Relaxed surfaces of MnIr2Co6 (P-31m)

Miller indices refer to the conventional cell with roughly a = 4.4 Å, c = 6.2 Å. A slab's termination, or an adsorbate's site, needn't be the most stable one. Unless it was free, the lattice is the bulk crystal's, which may come from another functional.

A (0001) slab with Co2Ir4 beyond the crystal's formula (Co26Ir12Mn4, net moment 71.7 μB), relaxed in r2SCAN:
42
Lattice="4.4827 0 0 0 7.7643 0 0 0 26.849" pbc="T T F"
Mn 2.235 3.882 6.669
Co 4.47 0 7.214
Ir 2.232 1.281 7.237
Ir 4.474 2.574 7.234
Ir 4.474 5.19 7.234
Ir 2.232 6.483 7.237
Co 1.436 0 9.305
Co 3.73 1.274 9.306
Co 1.512 2.593 9.306
Co 3.747 3.882 9.299
Co 1.512 5.171 9.306
Co 3.73 6.491 9.306
Co 2.969 0 11.272
Co 0.759 1.319 11.269
Co 2.992 2.577 11.275
Co 0.716 3.882 11.272
Co 2.992 5.188 11.275
Co 0.759 6.446 11.269
Mn 0 0 13.424
Ir 2.241 1.295 13.424
Ir 0 2.589 13.424
Mn 2.241 3.882 13.424
Ir 0 5.175 13.424
Ir 2.241 6.47 13.424
Co 1.514 0 15.577
Co 3.724 1.319 15.58
Co 1.49 2.577 15.574
Co 3.766 3.882 15.577
Co 1.49 5.188 15.574
Co 3.724 6.446 15.58
Co 3.046 0 17.544
Co 0.753 1.274 17.543
Co 2.971 2.593 17.543
Co 0.735 3.882 17.55
Co 2.971 5.171 17.543
Co 0.753 6.491 17.543
Co 0.013 0 19.635
Ir 2.251 1.281 19.611
Ir 0.009 2.574 19.615
Ir 0.009 5.19 19.615
Ir 2.251 6.483 19.611
Mn 2.248 3.882 20.18

A (0001) slab with Co2Ir4 beyond the crystal's formula (Co8Ir6Mn, net moment 22.8 μB), relaxed in r2SCAN:
15
Lattice="4.4827 0 0 -2.2414 3.8821 0 0 0 22.5354" pbc="T T F"
Ir 3.733 1.28 7.046
Ir -0.758 3.873 7.046
Co 1.491 2.583 7.08
Co 0.774 1.341 9.079
Co 2.987 2.553 9.086
Co 0.718 3.863 9.086
Mn 0 0 11.268
Ir 2.242 1.294 11.268
Ir -0.001 2.589 11.268
Co 1.523 0.019 13.449
Co -0.745 1.329 13.449
Co 1.467 2.541 13.457
Ir 2.999 0.009 15.49
Co 0.75 1.299 15.455
Ir -1.492 2.602 15.49

A (0001) slab with Co6Ir6 beyond the crystal's formula (Co18Ir10Mn2, net moment 47.7 μB), relaxed in r2SCAN:
30
Lattice="4.4827 0 0 0 7.7643 0 0 0 22.5354" pbc="T T F"
Ir 1.487 0.001 7.054
Co 3.739 1.322 7.117
Ir 1.505 2.633 7.095
Co 3.728 3.894 7.144
Co 1.497 5.157 7.128
Ir 3.737 6.468 7.075
Co 2.958 0.016 9.096
Co 0.749 1.328 9.096
Co 3.035 2.558 9.08
Co 0.7 3.903 9.085
Co 2.995 5.185 9.083
Co 0.771 6.418 9.09
Mn 0 0 11.268
Ir 2.241 1.298 11.27
Ir 0.001 2.59 11.266
Mn 2.241 3.882 11.268
Ir 4.482 5.174 11.27
Ir 2.242 6.467 11.266
Co 3.712 1.347 13.446
Co 3.734 6.436 13.44
Co 1.525 7.748 13.44
Co 1.487 2.579 13.452
Co 3.783 3.862 13.451
Co 1.448 5.206 13.455
Co 2.986 2.608 15.408
Co 0.755 3.87 15.391
Ir 2.978 5.132 15.441
Co 0.744 6.442 15.418
Ir 0.746 1.297 15.461
Ir 2.995 7.763 15.481

A (0001) slab with Ir6 beyond the crystal's formula (Co24Ir14Mn4, net moment 69.9 μB), relaxed in r2SCAN:
42
Lattice="4.4827 0 0 0 7.7643 0 0 0 26.849" pbc="T T F"
Mn 2.219 3.882 6.56
Ir 4.461 0 7.216
Ir 2.219 1.317 7.206
Ir 4.462 2.618 7.224
Ir 4.462 5.146 7.224
Ir 2.219 6.447 7.206
Co 1.443 0 9.303
Co 3.704 1.288 9.308
Co 1.527 2.6 9.291
Co 3.749 3.882 9.309
Co 1.527 5.164 9.291
Co 3.704 6.476 9.308
Co 2.979 0 11.277
Co 0.763 1.323 11.265
Co 2.989 2.579 11.28
Co 0.715 3.882 11.273
Co 2.989 5.185 11.28
Co 0.763 6.441 11.265
Mn 0 0 13.424
Ir 2.241 1.294 13.424
Ir 0 2.588 13.424
Mn 2.241 3.882 13.424
Ir 0 5.176 13.424
Ir 2.241 6.47 13.424
Co 1.504 0 15.572
Co 3.719 1.323 15.584
Co 1.494 2.579 15.569
Co 3.767 3.882 15.576
Co 1.494 5.185 15.569
Co 3.719 6.441 15.584
Co 3.04 0 17.546
Co 0.779 1.288 17.541
Co 0.734 3.882 17.54
Co 0.779 6.476 17.541
Co 2.956 2.6 17.558
Co 2.956 5.164 17.558
Ir 0.022 0 19.633
Ir 2.263 1.317 19.643
Ir 0.021 2.618 19.625
Ir 0.021 5.146 19.625
Ir 2.263 6.447 19.643
Mn 2.264 3.882 20.289

A (0001) slab with Co8Ir4 beyond the crystal's formula (Co14Ir6Mn, net moment 33.9 μB), relaxed in r2SCAN:
21
Lattice="4.4827 0 0 -2.2414 3.8821 0 0 0 26.849" pbc="T T F"
Ir 2.241 1.294 7.232
Ir 0 2.588 7.232
Co 0 0 7.254
Co 1.474 0 9.285
Co -0.737 1.276 9.285
Co 1.505 2.606 9.285
Co 2.973 0 11.28
Co 0.755 1.307 11.28
Co -1.487 2.575 11.28
Mn 0 0 13.424
Ir 2.241 1.294 13.424
Ir 0 2.588 13.424
Co 1.509 0 15.569
Co -0.755 1.307 15.569
Co 1.487 2.575 15.569
Co 3.009 0 17.564
Co 0.737 1.276 17.564
Co -1.505 2.606 17.564
Co 0 0 19.595
Ir 2.241 1.294 19.617
Ir 0 2.588 19.617

A (0001) slab with Ir6 beyond the crystal's formula (Co6Ir8Mn, net moment 20.5 μB), relaxed in r2SCAN:
15
Lattice="4.4827 0 0 -2.2414 3.8821 0 0 0 22.5354" pbc="T T F"
Ir 1.491 0 6.999
Ir -0.745 1.291 6.999
Ir 1.496 2.591 6.999
Co 2.951 0 9.08
Co 0.766 1.327 9.08
Co -1.475 2.555 9.08
Mn 0 0 11.268
Ir 2.241 1.294 11.268
Ir 0 2.588 11.268
Co 1.532 0 13.456
Co -0.766 1.327 13.456
Co 1.475 2.555 13.456
Ir 2.992 0 15.536
Ir 0.745 1.291 15.536
Ir -1.496 2.591 15.536
